Relaxed structures from a DFT study of interstitial H in amorphous Ga-Zn oxide (Ga:Zn = 2:1)

They can include metastable forms and reference structures, such as a clean host or a free molecule. Learned potentials proposed many of the starting structures, and made any amorphous part.

A periodic cell (Ga48HO96Zn24, charge -1), relaxed in HSE06:
169
Lattice="12.8389 0 0 0 12.8389 0 0 0 12.8389" pbc="T T T"
O 1.423 4.046 0.069
Zn 9.222 7.854 0.12
O 11.195 10.722 0.192
Ga 12.431 4.005 0.306
Zn 4.441 8.203 0.268
O 11.796 2.235 0.418
O 0.648 12.531 0.381
O 5.858 9.574 0.547
O 5.2 12.329 0.484
O 4.767 6.31 0.634
Ga 10.025 1.419 0.898
Zn 2.727 2.811 0.939
O 6.836 4.533 0.88
Zn 3.513 11.354 0.887
O 9.213 12.511 0.932
O 7.655 7.672 1.334
O 3.211 9.332 1.318
Ga 12.771 0.989 1.429
Ga 7.101 2.691 1.378
O 10.735 8.048 1.429
Ga 11.923 6.668 1.497
O 8.908 2.654 1.721
Ga 1.441 8.873 1.686
O 11.646 4.852 1.786
Ga 11.257 9.799 1.767
Ga 7.333 5.976 1.998
Ga 6.887 9.232 2.033
O 1.311 1.956 2.124
O 3.911 3.748 2.216
Ga 4.385 5.541 2.236
O 0.76 7.154 2.183
O 0.164 10.089 2.342
O 11.198 0.775 2.392
O 7.281 11.028 2.428
Zn 10.053 4.014 2.624
Ga 8.936 11.795 2.631
O 6.069 1.818 2.691
O 8.949 5.613 2.775
O 3.989 11.71 2.948
Zn 5.885 12.46 2.901
O 10.128 10.478 3.019
O 5.962 5.825 3.185
Zn 3.983 9.67 3.164
O 3.304 6.474 3.336
Ga 1.557 6.093 3.5
O 5.71 8.914 3.467
Ga 4.774 2.784 3.59
Ga 1.664 2.523 3.795
O 2.198 9.277 3.774
O 8.826 0.341 3.853
Ga 10.496 1.247 4.048
O 1.246 4.348 3.986
O 3.318 1.659 4.082
Ga 0.807 10.501 4.065
Ga 9.232 6.705 4.214
O 8.423 8.355 4.158
O 10.259 3.031 4.274
O 1.354 12.24 4.345
Ga 3.165 12.634 4.34
O 10.914 7.398 4.388
Zn 10.27 9.466 4.73
Zn 5.062 5.946 4.898
Ga 6.836 8.758 4.933
O 6.087 12.577 4.923
O 4.934 3.94 5.01
O 0.948 6.752 5.113
O 12.265 9.973 5.09
Ga 7.633 0.625 5.318
O 0.611 2.288 5.273
O 11.261 0.341 5.392
Zn 2.374 8.11 5.363
Zn 8.936 3.58 5.568
O 8.76 5.585 5.623
Ga 12.057 6.823 5.648
O 7.386 2.403 5.676
Zn 0.256 0.419 5.783
Ga 0.529 4.072 5.758
O 6.4 7.239 6.001
O 6.923 10.209 5.998
O 3.757 6.898 6.068
O 3.724 12.205 6.053
O 11.814 5.044 6.203
O 9.988 10.279 6.446
Ga 5.496 11.396 6.43
H 8.515 0 6.544
Zn 5.794 3.235 6.543
O 1.667 9.378 6.557
Zn 10.23 12.136 6.571
Ga 12.723 9.595 6.811
Ga 7.889 6.53 6.934
O 1.813 4.355 7.018
O 4.567 9.858 7.099
Ga 3.095 5.673 7.236
O 11.912 7.909 7.151
Zn 5.038 8.056 7.209
Zn 8.323 9.972 7.304
O 1.148 0.191 7.438
O 8.841 8.015 7.354
O 9.57 3.414 7.465
Ga 2.971 0.121 7.554
Ga 10.884 4.613 7.838
O 4.344 4.482 7.868
Zn 2.821 9.918 7.899
O 3.77 1.667 7.997
O 5.909 12.355 8.017
Ga 10.435 7.844 8.239
O 12.74 10.603 8.285
O 6.487 3.003 8.384
Zn 2.856 3.243 8.431
O 7.501 5.57 8.412
O 10.87 12.357 8.376
O 2.196 6.558 8.576
Zn 5.518 1.343 8.749
Ga 8.299 2.952 8.714
O 12.417 4.153 8.694
O 10.21 6.079 8.842
O 4.902 7.091 8.889
Zn 5.78 4.862 9.048
O 2.764 11.682 8.982
O 7.793 10.51 9.115
Ga 0.835 12.145 9.103
Ga 0.817 5.463 9.176
O 8.369 1.225 9.429
O 10.378 9.19 9.524
Ga 11.305 10.852 9.493
Ga 10.056 0.517 9.64
Zn 0.109 2.493 9.669
O 2.689 9.171 9.729
Ga 6.492 11.732 9.678
O 11.073 2.02 9.852
O 1.802 3.998 9.947
Ga 3.29 7.451 9.947
Ga 8.52 5.896 10.027
O 12.623 6.739 10.044
O 1.083 0.917 10.079
O 7.775 7.777 10.068
O 8.826 3.998 10.199
Ga 6.039 7.412 10.339
Ga 8.648 9.39 10.276
O 5.692 0.601 10.526
Ga 3.436 10.66 10.5
O 12.819 11.246 10.605
O 5.278 10.711 10.694
O 10.133 11.83 10.708
O 6.45 5.613 10.852
Ga 10.17 3.049 11.067
Ga 11.314 6.069 11.153
O 4.635 8.034 11.239
O 2.375 6.511 11.296
Zn 7.644 1.072 11.356
Ga 2.51 4.687 11.546
O 9.582 6.509 11.523
O 11.447 4.251 11.555
Zn 0.794 7.626 11.617
O 7.568 11.867 11.564
Zn 1.865 0.406 11.751
O 4.191 4.049 11.757
O 9.395 1.708 12.009
O 2.685 11.411 11.96
O 8.829 9.582 12.091
Ga 4.986 1.024 12.235
Ga 9.467 11.341 12.331
Ga 5.577 5.005 12.385
Ga 0.123 10.926 12.399
Ga 6.136 11.045 12.375
O 3.271 1.449 12.564
O 6.475 2.03 12.638
O 12.414 6.426 12.604
O 0.774 9.185 12.749

A periodic cell (Ga48HO96Zn24, charge +1), relaxed in r2SCAN:
169
Lattice="12.8389 0 0 0 12.8389 0 0 0 12.8389" pbc="T T T"
Zn 9.27 7.8 0.04
O 1.447 3.979 0.055
O 11.215 10.787 0.201
Ga 12.457 3.93 0.292
Zn 4.543 8.248 0.304
O 11.822 2.157 0.446
O 5.245 12.283 0.517
O 0.728 12.508 0.453
O 4.786 6.331 0.601
O 6.913 4.574 0.765
O 5.989 9.621 0.788
Ga 10.051 1.394 0.873
Zn 3.304 11.377 0.895
O 9.121 12.485 0.933
Zn 2.693 2.788 1.005
O 7.668 7.558 1.183
Ga 7.238 2.829 1.323
O 3.196 9.28 1.256
Ga 11.946 6.647 1.411
O 10.747 8.033 1.4
Ga 12.773 0.929 1.504
O 9.019 2.684 1.703
Ga 1.432 8.846 1.686
Ga 11.307 9.776 1.723
O 11.698 4.833 1.756
Ga 7.372 5.92 1.961
O 1.276 1.956 2.191
O 3.91 3.81 2.174
Ga 4.375 5.615 2.209
O 0.754 7.129 2.156
Ga 7.019 8.957 2.218
O 11.139 0.685 2.428
O 0.185 10.107 2.374
Zn 5.684 12.204 2.399
Zn 10.135 4.042 2.628
Ga 9.125 11.883 2.671
O 8.995 5.615 2.758
O 7.398 10.931 2.793
O 3.809 11.587 2.801
O 6.378 2.362 2.915
O 10.184 10.461 2.997
Zn 3.934 9.588 3.094
O 5.979 5.828 3.154
O 3.301 6.519 3.351
Ga 1.547 6.077 3.474
O 5.621 8.873 3.506
Ga 4.754 2.982 3.61
O 2.166 9.231 3.757
H 7.229 10.951 3.76
O 8.773 0.426 3.864
Ga 1.712 2.495 3.855
O 8.135 8.318 3.879
O 1.299 4.341 4.021
Ga 10.484 1.31 4.093
O 3.418 1.713 4.057
Ga 0.92 10.598 4.067
O 5.749 0.03 4.177
Ga 9.166 6.773 4.162
Ga 7.117 1.246 4.315
O 10.224 3.082 4.297
Ga 3.526 12.669 4.327
O 10.809 7.553 4.443
O 1.603 12.286 4.406
Zn 10.475 9.528 4.709
Zn 5.081 5.986 4.88
Ga 6.714 8.722 4.991
O 4.849 4.044 5.091
O 0.898 6.775 5.067
O 12.349 10.22 5.201
Zn 2.411 8.044 5.301
O 11.377 0.429 5.373
O 0.711 2.307 5.374
Zn 8.855 3.63 5.556
O 8.747 5.645 5.583
Ga 12.009 6.833 5.613
Zn 0.409 0.408 5.732
O 7.298 2.426 5.678
Ga 0.547 4.106 5.78
O 6.759 10.303 5.907
O 3.78 6.886 6.089
O 6.405 7.242 6.073
O 9.642 10.512 6.079
O 3.914 12.104 6.103
O 11.793 5.057 6.164
Zn 10.625 12.001 6.483
Zn 5.706 3.279 6.615
O 1.821 9.334 6.551
Ga 0.057 9.567 6.83
Ga 5.383 11.153 6.82
Ga 7.947 6.552 6.97
O 1.726 4.457 7.141
O 11.923 7.967 7.091
Ga 3.135 5.663 7.282
Zn 5.028 7.915 7.322
O 8.892 8.095 7.255
Zn 8.274 10.035 7.256
O 1.203 0.094 7.433
O 9.536 3.383 7.406
Ga 3.024 0.042 7.558
O 4.622 9.704 7.633
Ga 10.862 4.573 7.791
O 3.793 1.632 7.944
O 4.342 4.417 7.887
Zn 2.727 9.731 8.101
O 5.942 12.334 8.124
Ga 10.463 7.827 8.211
O 0.011 10.514 8.349
O 10.911 12.244 8.336
O 6.484 2.987 8.417
O 7.511 5.546 8.395
Zn 2.867 3.176 8.487
O 2.265 6.58 8.625
Ga 8.3 2.898 8.689
O 12.37 4.1 8.681
O 10.192 6.067 8.748
Zn 5.518 1.339 8.784
Ga 0.845 5.406 9.05
O 4.928 6.949 8.992
O 2.816 11.619 9.015
Zn 5.782 4.857 9.083
O 7.809 10.496 9.081
Ga 0.904 12.134 9.139
O 8.368 1.155 9.399
O 10.427 9.165 9.494
Ga 11.378 10.802 9.523
Ga 10.058 0.438 9.57
Zn 0.119 2.473 9.648
O 11.097 1.922 9.813
Ga 6.562 11.731 9.775
O 1.801 3.972 9.933
O 2.623 9.103 9.939
Ga 8.542 5.844 10.016
O 12.666 6.69 9.961
O 7.843 7.765 9.994
O 1.167 0.94 10.068
Ga 3.346 7.397 10.052
O 8.874 3.945 10.157
Ga 8.698 9.382 10.236
Ga 6.122 7.412 10.366
O 5.711 0.635 10.581
Ga 3.477 10.623 10.552
O -0.001 11.311 10.635
O 10.123 11.766 10.667
O 5.313 10.699 10.77
O 6.545 5.61 10.858
Ga 10.213 2.986 11.019
Ga 11.381 6.003 11.09
O 4.745 8.084 11.275
Zn 7.66 1.074 11.361
O 2.431 6.49 11.394
O 11.499 4.177 11.529
Ga 2.525 4.652 11.536
O 9.644 6.455 11.469
Zn 0.835 7.634 11.557
O 7.577 11.843 11.564
O 4.24 4.035 11.669
Zn 1.873 0.454 11.769
O 9.412 1.667 11.991
O 2.67 11.441 11.951
O 8.851 9.555 12.065
Ga 5.006 1.036 12.271
Ga 5.582 5.032 12.344
Ga 9.488 11.317 12.318
Ga 0.168 10.937 12.416
Ga 6.189 10.953 12.419
O 12.459 6.415 12.534
O 3.297 1.401 12.682
O 6.526 1.947 12.755
O 0.721 9.17 12.758

A periodic cell (Ga48HO96Zn24, charge +1), relaxed in HSE06:
169
Lattice="12.8389 0 0 0 12.8389 0 0 0 12.8389" pbc="T T T"
O 1.438 3.976 0.049
Zn 9.271 7.805 0.048
O 11.216 10.769 0.205
Ga 12.453 3.933 0.298
Zn 4.55 8.244 0.301
O 0.703 12.509 0.434
O 11.816 2.166 0.452
O 5.245 12.276 0.52
O 4.782 6.326 0.605
O 6.904 4.574 0.768
O 5.998 9.617 0.782
Ga 10.05 1.402 0.873
Zn 3.316 11.367 0.893
O 9.141 12.483 0.928
Zn 2.695 2.783 0.988
O 7.673 7.559 1.198
Ga 7.235 2.832 1.321
O 3.195 9.278 1.26
Ga 11.956 6.65 1.417
O 10.76 8.032 1.405
Ga 12.771 0.932 1.492
O 9.014 2.688 1.695
Ga 1.433 8.845 1.68
Ga 11.316 9.773 1.73
O 11.698 4.84 1.756
Ga 7.368 5.92 1.962
O 1.28 1.944 2.183
O 3.913 3.799 2.173
Ga 4.376 5.6 2.205
O 0.764 7.129 2.156
Ga 7.016 8.956 2.221
O 11.143 0.695 2.421
O 0.194 10.097 2.378
Zn 5.686 12.197 2.409
Zn 10.127 4.049 2.627
Ga 9.135 11.884 2.663
O 8.982 5.618 2.769
O 7.411 10.931 2.786
O 3.815 11.59 2.811
O 6.382 2.364 2.912
O 10.193 10.467 2.996
O 5.973 5.834 3.145
Zn 3.93 9.593 3.095
O 3.303 6.491 3.351
Ga 1.549 6.073 3.473
O 5.626 8.89 3.507
Ga 4.754 2.97 3.604
H 7.244 10.951 3.747
Ga 1.711 2.498 3.84
O 2.174 9.226 3.772
O 8.782 0.426 3.851
O 8.128 8.318 3.881
O 1.293 4.338 4.008
Ga 10.493 1.308 4.087
O 3.411 1.71 4.051
Ga 0.926 10.585 4.069
O 5.764 0.045 4.176
Ga 9.16 6.78 4.165
Ga 7.131 1.251 4.305
O 10.226 3.074 4.287
Ga 3.515 12.67 4.33
O 1.606 12.269 4.411
O 10.798 7.554 4.46
Zn 10.486 9.548 4.719
Zn 5.061 5.979 4.869
Ga 6.714 8.73 4.99
O 4.865 4.032 5.077
O 0.886 6.766 5.056
O 12.366 10.199 5.198
O 0.702 2.309 5.347
Zn 2.389 8.034 5.317
O 11.375 0.422 5.366
Zn 8.876 3.633 5.561
O 8.741 5.654 5.585
Ga 12.005 6.832 5.614
Zn 0.412 0.413 5.727
O 7.318 2.426 5.664
Ga 0.553 4.103 5.769
O 6.764 10.308 5.906
O 3.771 6.874 6.093
O 6.403 7.252 6.066
O 9.665 10.516 6.109
O 3.924 12.122 6.105
O 11.804 5.056 6.166
Zn 10.605 12.035 6.511
Zn 5.728 3.274 6.599
O 1.802 9.305 6.579
Ga 0.047 9.562 6.837
Ga 5.39 11.162 6.814
Ga 7.94 6.56 6.963
O 1.752 4.426 7.111
O 11.912 7.966 7.089
Ga 3.132 5.651 7.284
Zn 5.02 7.906 7.316
O 8.878 8.098 7.266
Zn 8.271 10.04 7.257
O 1.212 0.1 7.428
O 9.546 3.398 7.418
Ga 3.027 0.045 7.563
O 4.622 9.704 7.591
Ga 10.875 4.585 7.793
O 4.351 4.419 7.883
O 3.797 1.619 7.978
Zn 2.745 9.745 8.092
O 5.949 12.324 8.131
Ga 10.453 7.838 8.205
O 12.816 10.549 8.323
O 6.499 2.983 8.404
O 7.51 5.567 8.396
O 10.893 12.271 8.358
Zn 2.869 3.183 8.462
O 2.258 6.559 8.624
Ga 8.311 2.905 8.693
O 12.384 4.115 8.678
O 10.19 6.078 8.734
Zn 5.532 1.335 8.792
O 4.917 6.954 8.989
O 2.808 11.615 9.011
Zn 5.793 4.848 9.073
Ga 0.845 5.411 9.083
O 7.803 10.49 9.092
Ga 0.896 12.132 9.127
O 8.377 1.174 9.412
O 10.416 9.179 9.484
Ga 11.363 10.816 9.521
Ga 10.061 0.46 9.6
Zn 0.113 2.474 9.651
O 11.089 1.948 9.827
Ga 6.556 11.718 9.782
O 1.803 3.968 9.934
O 2.637 9.1 9.928
Ga 8.553 5.859 10.003
O 12.658 6.688 9.976
Ga 3.344 7.395 10.047
O 7.832 7.761 10.011
O 1.142 0.924 10.066
O 8.872 3.962 10.156
Ga 8.692 9.373 10.236
Ga 6.113 7.393 10.361
O 5.719 0.626 10.588
Ga 3.466 10.623 10.551
O 0 11.282 10.622
O 10.134 11.787 10.686
O 5.3 10.702 10.775
O 6.524 5.6 10.855
Ga 10.201 3.005 11.028
Ga 11.38 6.01 11.109
O 4.744 8.073 11.272
Zn 7.662 1.063 11.372
O 2.426 6.481 11.377
O 11.484 4.19 11.547
Ga 2.52 4.647 11.535
O 9.646 6.468 11.46
Zn 0.835 7.631 11.563
O 7.572 11.829 11.568
O 4.226 4.032 11.703
Zn 1.872 0.442 11.761
O 9.411 1.682 11.995
O 2.67 11.434 11.952
O 8.863 9.555 12.058
Ga 5.009 1.025 12.273
Ga 5.574 5.033 12.347
Ga 9.495 11.308 12.321
Ga 0.157 10.933 12.407
Ga 6.182 10.951 12.419
O 12.46 6.42 12.543
O 3.301 1.393 12.667
O 6.523 1.933 12.766
O 0.727 9.175 12.759

A periodic cell (Ga48HO96Zn24, charge +1), relaxed in r2SCAN:
169
Lattice="12.8389 0 0 0 12.8389 0 0 0 12.8389" pbc="T T T"
O 1.494 4.009 0.112
Zn 9.261 7.813 0.086
Zn 4.459 8.266 0.22
O 11.227 10.766 0.204
Ga 12.49 3.963 0.306
O 11.943 2.16 0.408
O 5.222 12.268 0.541
O 0.768 12.499 0.462
O 4.834 6.368 0.572
O 6.962 4.578 0.71
O 5.896 9.53 0.672
Ga 10.174 1.366 0.856
Zn 3.333 11.362 0.904
O 9.22 12.514 0.945
Zn 2.787 2.78 0.994
Ga 7.408 2.827 1.196
O 7.654 7.561 1.24
O 3.17 9.251 1.273
O 10.744 8.047 1.435
Ga 0.029 0.95 1.511
Ga 11.939 6.66 1.454
O 9.172 2.743 1.576
Ga 1.405 8.858 1.693
O 11.722 4.838 1.793
Ga 11.283 9.809 1.763
Ga 7.368 5.907 1.943
Ga 4.238 5.673 2.096
Ga 6.994 9.056 2.133
O 1.438 1.894 2.208
O 3.968 3.833 2.174
O 0.76 7.135 2.183
O 11.248 0.767 2.432
O 0.178 10.114 2.386
O 7.361 10.868 2.458
Zn 5.763 11.997 2.477
Ga 8.939 11.787 2.644
Zn 10.166 4.043 2.667
O 8.958 5.587 2.787
O 3.83 11.522 2.831
O 6.62 2.488 2.861
O 10.176 10.51 3.035
O 5.911 5.524 3.115
Zn 3.932 9.514 3.103
Ga 5.331 3.616 3.439
O 3.315 6.524 3.375
Ga 1.531 6.122 3.528
O 5.632 8.771 3.466
O 8.724 0.403 3.81
O 2.158 9.208 3.78
Ga 1.637 2.555 3.856
O 8.211 8.35 3.934
O 1.27 4.38 4.034
O 5.635 0.156 4.116
Ga 10.461 1.249 4.068
Ga 0.911 10.583 4.085
Ga 9.162 6.77 4.176
Ga 7.091 1.248 4.283
O 10.175 3.024 4.296
O 3.278 1.713 4.352
O 10.816 7.532 4.437
O 1.614 12.262 4.409
Ga 3.554 12.602 4.35
Zn 10.397 9.531 4.713
Zn 4.994 6.087 4.868
Ga 6.755 8.791 4.944
H 3.695 2.166 5.102
O 4.835 4.069 5.12
O 0.89 6.782 5.126
O 12.318 10.194 5.178
O 0.548 2.32 5.305
O 11.339 0.377 5.368
Zn 2.358 8.091 5.372
O 7.254 2.451 5.639
Zn 8.859 3.609 5.572
O 8.713 5.623 5.58
Ga 11.988 6.845 5.639
Zn 0.387 0.402 5.7
Ga 0.488 4.1 5.8
O 6.364 7.257 6.001
O 6.744 10.271 5.999
O 3.716 6.903 6.115
O 3.916 12.062 6.127
O 11.755 5.066 6.177
O 9.767 10.402 6.272
Zn 10.629 11.993 6.543
Zn 5.734 3.3 6.642
O 1.759 9.414 6.555
Ga 12.818 9.591 6.832
Ga 7.885 6.54 6.938
Ga 5.365 11.119 6.885
O 1.786 4.342 7.06
O 11.896 7.963 7.121
Ga 3.104 5.624 7.271
Zn 5.022 7.929 7.293
O 8.835 8.062 7.269
Zn 8.255 10.011 7.302
O 1.183 0.101 7.413
O 9.525 3.395 7.43
Ga 3.002 0.018 7.56
O 4.568 9.687 7.689
Ga 10.846 4.591 7.819
O 3.786 1.623 7.886
O 4.333 4.399 7.887
Zn 2.658 9.739 8.119
O 5.934 12.331 8.143
Ga 10.412 7.842 8.214
O 6.485 2.974 8.439
O 7.494 5.547 8.387
O 12.829 10.503 8.372
O 10.98 12.296 8.385
Zn 2.835 3.153 8.46
O 2.214 6.549 8.598
Ga 8.303 2.898 8.723
O 12.393 4.133 8.661
Zn 5.493 1.331 8.787
O 10.183 6.079 8.789
O 4.903 6.929 8.947
O 2.782 11.622 9.024
Zn 5.771 4.854 9.074
Ga 0.814 5.433 9.14
O 7.787 10.494 9.119
Ga 0.86 12.152 9.129
O 8.392 1.155 9.411
O 10.398 9.169 9.51
Ga 10.094 0.465 9.618
Ga 11.363 10.801 9.55
Zn 0.131 2.491 9.657
O 11.107 1.98 9.797
Ga 6.543 11.733 9.801
O 1.795 3.965 9.945
O 2.572 9.09 9.945
Ga 8.532 5.861 10.019
O 12.641 6.721 10.015
Ga 3.315 7.386 10.008
O 7.828 7.771 10.008
O 1.173 0.947 10.059
O 8.866 3.959 10.187
Ga 6.097 7.416 10.318
Ga 8.681 9.391 10.277
Ga 3.459 10.606 10.548
O 5.717 0.621 10.576
O 12.826 11.33 10.651
O 10.105 11.764 10.681
O 6.533 5.618 10.831
O 5.291 10.696 10.772
Ga 10.227 3.011 11.036
Ga 11.354 6.036 11.146
O 4.697 8.061 11.21
Zn 7.707 1.037 11.357
O 2.411 6.473 11.363
O 11.511 4.204 11.548
Ga 2.532 4.64 11.546
O 9.615 6.467 11.506
Zn 0.832 7.642 11.578
O 7.567 11.833 11.598
O 4.245 4.037 11.704
Zn 1.896 0.434 11.755
O 9.486 1.63 11.967
O 2.666 11.413 11.961
O 8.849 9.557 12.102
Ga 5.04 0.995 12.286
Ga 5.609 5.031 12.322
Ga 9.494 11.322 12.349
Ga 0.177 10.938 12.428
Ga 6.166 10.949 12.438
O 3.326 1.416 12.628
O 12.463 6.411 12.579
O 6.574 1.929 12.72
O 0.723 9.168 12.763

A periodic cell (Ga48HO96Zn24, charge +1), relaxed in HSE06:
169
Lattice="12.8389 0 0 0 12.8389 0 0 0 12.8389" pbc="T T T"
O 1.486 4.004 0.106
Zn 9.262 7.816 0.091
Zn 4.476 8.267 0.224
O 11.229 10.751 0.208
Ga 12.486 3.956 0.311
O 11.935 2.159 0.405
O 0.748 12.498 0.448
O 5.225 12.264 0.545
O 4.834 6.366 0.581
O 6.956 4.583 0.712
O 5.907 9.533 0.675
Ga 10.17 1.368 0.852
Zn 3.347 11.356 0.906
O 9.234 12.507 0.94
Zn 2.784 2.776 0.992
Ga 7.413 2.835 1.185
O 7.657 7.566 1.252
O 3.168 9.251 1.275
O 10.758 8.042 1.435
Ga 0.021 0.948 1.497
Ga 11.951 6.658 1.453
O 9.175 2.751 1.556
Ga 1.407 8.857 1.686
O 11.725 4.842 1.789
Ga 11.291 9.802 1.766
Ga 7.368 5.911 1.941
Ga 4.24 5.664 2.097
Ga 6.994 9.059 2.144
O 1.418 1.899 2.202
O 3.986 3.827 2.164
O 0.77 7.133 2.179
O 11.247 0.774 2.424
O 0.184 10.102 2.391
O 7.369 10.872 2.453
Zn 5.768 11.998 2.49
Ga 8.946 11.784 2.638
Zn 10.159 4.048 2.66
O 8.949 5.592 2.795
O 3.838 11.528 2.845
O 6.644 2.498 2.855
O 10.178 10.505 3.026
O 5.913 5.524 3.111
Zn 3.926 9.524 3.104
Ga 5.357 3.624 3.417
O 3.312 6.495 3.377
Ga 1.528 6.115 3.525
O 5.63 8.79 3.469
O 8.732 0.402 3.8
Ga 1.617 2.553 3.849
O 2.163 9.205 3.794
O 8.191 8.341 3.933
O 1.262 4.376 4.027
O 5.639 0.187 4.11
Ga 10.469 1.247 4.062
Ga 0.916 10.572 4.087
Ga 9.154 6.776 4.179
Ga 7.107 1.255 4.274
O 3.247 1.703 4.344
O 10.176 3.017 4.284
O 1.617 12.247 4.419
Ga 3.549 12.606 4.357
O 10.802 7.535 4.455
Zn 10.413 9.55 4.72
Zn 4.975 6.063 4.871
Ga 6.745 8.789 4.946
H 3.735 2.214 5.005
O 4.845 4.036 5.098
O 0.875 6.775 5.112
O 12.333 10.177 5.18
O 0.532 2.326 5.294
O 11.339 0.369 5.359
Zn 2.339 8.078 5.382
O 7.272 2.45 5.63
Zn 8.879 3.611 5.577
O 8.708 5.632 5.582
Ga 11.982 6.846 5.642
Zn 0.389 0.407 5.703
Ga 0.492 4.101 5.796
O 6.359 7.256 5.999
O 6.736 10.268 5.998
O 3.707 6.888 6.118
O 3.927 12.08 6.135
O 11.766 5.069 6.184
O 9.755 10.429 6.262
Zn 5.746 3.283 6.63
O 1.745 9.376 6.586
Zn 10.6 12.026 6.561
Ga 12.814 9.587 6.838
Ga 7.884 6.549 6.934
Ga 5.367 11.123 6.886
O 1.8 4.329 7.042
O 11.884 7.967 7.119
Ga 3.1 5.618 7.28
Zn 5.013 7.917 7.29
O 8.828 8.068 7.276
Zn 8.252 10.019 7.296
O 1.194 0.111 7.416
O 9.534 3.408 7.44
Ga 3.007 0.025 7.568
O 4.568 9.683 7.662
Ga 10.857 4.599 7.825
O 3.794 1.611 7.933
O 4.342 4.401 7.877
Zn 2.674 9.748 8.118
Ga 10.406 7.85 8.211
O 5.941 12.318 8.153
O 12.8 10.542 8.347
O 6.498 2.972 8.43
Zn 2.844 3.16 8.449
O 7.494 5.568 8.389
O 10.947 12.312 8.399
O 2.212 6.533 8.606
Ga 8.312 2.905 8.726
O 12.402 4.142 8.663
Zn 5.513 1.324 8.802
O 10.181 6.087 8.775
O 4.895 6.931 8.949
O 2.778 11.618 9.023
Zn 5.783 4.846 9.064
O 7.785 10.486 9.126
Ga 0.859 12.149 9.125
Ga 0.814 5.434 9.163
O 8.396 1.171 9.421
O 10.391 9.182 9.499
Ga 11.35 10.816 9.546
Ga 10.09 0.481 9.642
Zn 0.124 2.487 9.662
O 11.098 1.996 9.808
Ga 6.539 11.715 9.809
O 1.795 3.963 9.947
O 2.587 9.088 9.943
Ga 8.54 5.871 10.01
O 12.632 6.715 10.024
Ga 3.316 7.385 10.013
O 7.82 7.766 10.022
O 1.153 0.933 10.064
O 8.867 3.971 10.184
Ga 6.092 7.398 10.315
Ga 8.678 9.382 10.275
O 5.723 0.609 10.59
Ga 3.452 10.608 10.55
O 12.828 11.304 10.639
O 10.117 11.782 10.698
O 6.52 5.609 10.829
O 5.282 10.694 10.78
Ga 10.216 3.023 11.043
Ga 11.354 6.037 11.159
O 4.701 8.045 11.212
Zn 7.705 1.024 11.364
O 2.405 6.466 11.353
Ga 2.526 4.637 11.547
O 9.619 6.475 11.497
O 11.496 4.211 11.565
Zn 0.829 7.641 11.578
O 7.565 11.818 11.598
O 4.235 4.045 11.725
Zn 1.9 0.427 11.754
O 9.482 1.637 11.966
O 2.672 11.413 11.964
O 8.864 9.555 12.092
Ga 5.043 0.989 12.293
Ga 5.602 5.036 12.324
Ga 0.167 10.934 12.419
Ga 6.163 10.95 12.44
Ga 9.504 11.312 12.351
O 3.332 1.412 12.627
O 12.464 6.417 12.581
O 6.574 1.921 12.729
O 0.728 9.173 12.763
